Relaxed structures from a DFT study of gaseous HfMeCl3; name: trichloro(methyl)hafnium

They can include metastable forms and fragments. An ion may have rearranged or come apart. Learned potentials proposed many of the starting structures.

The cation of HfMeCl3 (1 C, 3 Cl, 3 H and 1 Hf atoms, charge +1, doublet), relaxed in ωB97X-D3(BJ):
8
pbc="F F F"
Hf 0.639 0.682 0.539
C -0.845 -0.898 -0.705
H -1.368 -0.13 -1.277
H -1.336 -1.333 0.167
H -0.033 -1.45 -1.183
Cl -0.779 1.997 1.732
Cl 1.954 -0.656 1.82
Cl 1.768 1.788 -1.093

The anion of HfMeCl3 (1 C, 3 Cl, 3 H and 1 Hf atoms, charge -1, doublet), relaxed in ωB97X-D3(BJ):
8
pbc="F F F"
Hf -0.246 0.929 0.338
C 0.325 -1.134 -0.349
H -0.535 -1.767 -0.592
H 1.012 -1.133 -1.202
H 0.854 -1.61 0.495
Cl -1.413 2.822 -0.665
Cl -2.024 0.12 1.785
Cl 2.029 1.772 0.19
